Relaxed structures: In0.25Ga0.75As/In0.375Al0.625As on In0.25Ga0.75As(001)

Each layer is strained to the substrate's lattice, and an alloy is one quasirandom cell.

Bulk In0.375Al0.625As, strained in its (001) plane (In0.375Al0.625As), relaxed in r2SCAN+rVV10:
{"group": "Pm", "cell": {"a": 8.146, "b": 8.146, "c": 11.755, "beta": 90.0}, "sites": [["Al", "1a", 0.5035, 0, 0.0579], ["Al", "1b", 0.5036, 0.5, 0.0582], ["Al", "1b", 0.5045, 0.5, 0.5668], ["Al", "1b", 0.9966, 0.5, 0.0586], ["Al", "2c", 0.2543, 0.2538, 0.8171], ["Al", "2c", 0.7458, 0.2538, 0.3079], ["Al", "2c", 0.7466, 0.2539, 0.8167], ["As", "1a", 0.2494, 0, 0.4378], ["As", "1a", 0.2633, 0, 0.9322], ["As", "1a", 0.7364, 0, 0.9283], ["As", "1a", 0.7494, 0, 0.4221], ["As", "1b", 0.2503, 0.5, 0.9414], ["As", "1b", 0.2625, 0.5, 0.4476], ["As", "1b", 0.7358, 0.5, 0.4318], ["As", "1b", 0.7501, 0.5, 0.9376], ["As", "2c", 0.5019, 0.2634, 0.6952], ["As", "2c", 0.5123, 0.2501, 0.1757], ["As", "2c", 0.9882, 0.2634, 0.1852], ["As", "2c", 0.999, 0.25, 0.7049], ["In", "1a", 0.5053, 0, 0.5671], ["In", "1a", 0.9938, 0, 0.567], ["In", "1a", 0.9966, 0, 0.0581], ["In", "1b", 0.9942, 0.5, 0.5668], ["In", "2c", 0.2543, 0.2546, 0.3076]]}

A superlattice of the two layers (15 Al, 48 As, 17 Ga and 16 In atoms), relaxed in r2SCAN:
96
Lattice="8.1459 0 0 0 8.1459 0 0 0 34.9172" pbc="T T T"
Ga 4.11 4.109 0.708
Ga 8.103 4.114 0.666
Ga 4.121 8.103 0.684
In 8.103 8.096 0.656
As 2.022 4.102 1.988
As 2.128 8.118 2.056
As 6.115 4.092 2.166
As 6.027 8.131 2.235
In 2.044 2.055 3.582
Ga 6.094 2.051 3.607
In 2.045 6.091 3.639
Ga 6.094 6.096 3.608
As 4.156 2.045 5.111
As 8.056 2.035 5.093
As 4.183 6.097 5.109
As 8.031 6.11 5.09
Ga 4.121 4.081 6.48
Ga 8.09 4.083 6.479
Ga 4.123 8.133 6.485
Ga 8.093 8.133 6.481
As 2.044 4.155 7.787
As 2.033 8.056 7.806
As 6.11 0.002 7.94
As 6.094 4.068 7.921
In 2.053 2.043 9.308
Ga 6.095 2.048 9.313
Ga 2.052 6.092 9.287
Ga 6.098 6.096 9.306
As 8.039 2.124 10.748
As 8.138 6.025 10.664
As 4.089 6.116 10.731
As 4.182 2.023 10.814
Ga 4.118 4.084 12.144
Ga 8.086 4.092 12.171
Ga 4.135 8.129 12.189
In 8.092 8.129 12.201
As 2.044 4.06 13.439
As 2.141 0.016 13.566
As 6.081 4.087 13.648
As 6.014 8.139 13.773
In 2.073 2.08 15.121
Ga 6.065 2.074 15.123
In 2.073 6.071 15.068
Ga 6.065 6.077 15.108
As 8.056 6.019 16.505
As 8.047 2.128 16.57
As 4.157 6.091 16.626
As 4.167 2.054 16.692
Al 4.107 4.105 18.046
Al 8.106 4.108 18.005
Al 4.11 8.113 18.02
In 8.11 8.116 18.045
As 2.026 4.178 19.362
As 6.116 4.18 19.443
As 2.152 8.048 19.477
As 5.99 8.047 19.557
In 2.074 2.075 20.92
Al 2.067 6.076 20.929
In 6.073 2.075 20.975
Al 6.079 6.077 20.984
As 0.013 6.105 22.293
As 4.059 5.991 22.406
As 0.016 2.033 22.474
As 4.056 2.141 22.59
In 0.007 4.115 23.995
Al 4.067 4.109 23.991
In 0.008 8.096 23.989
In 4.067 8.098 23.984
As 2.148 4.089 25.499
As 6 4.09 25.49
As 2.038 8.14 25.609
As 6.11 8.14 25.599
Al 2.069 2.071 26.921
Al 6.079 2.071 26.92
Al 2.069 6.085 26.916
Al 6.079 6.085 26.915
As 0.004 5.994 28.22
As 0.004 2.151 28.266
As 4.071 6.119 28.331
As 4.071 2.031 28.375
Al 0.01 4.103 29.749
Al 4.067 4.102 29.725
In 0.011 8.12 29.73
Al 4.067 8.118 29.764
As 2.057 4.171 31.13
As 6.094 4.176 31.093
As 6.019 8.049 31.217
As 2.133 8.052 31.253
In 6.073 2.079 32.636
Al 6.08 6.07 32.643
In 2.081 2.078 32.696
Al 2.074 6.07 32.688
As 8.126 6.005 34.005
As 4.104 6.086 34.132
As 8.122 2.135 34.191
As 4.108 2.046 34.316
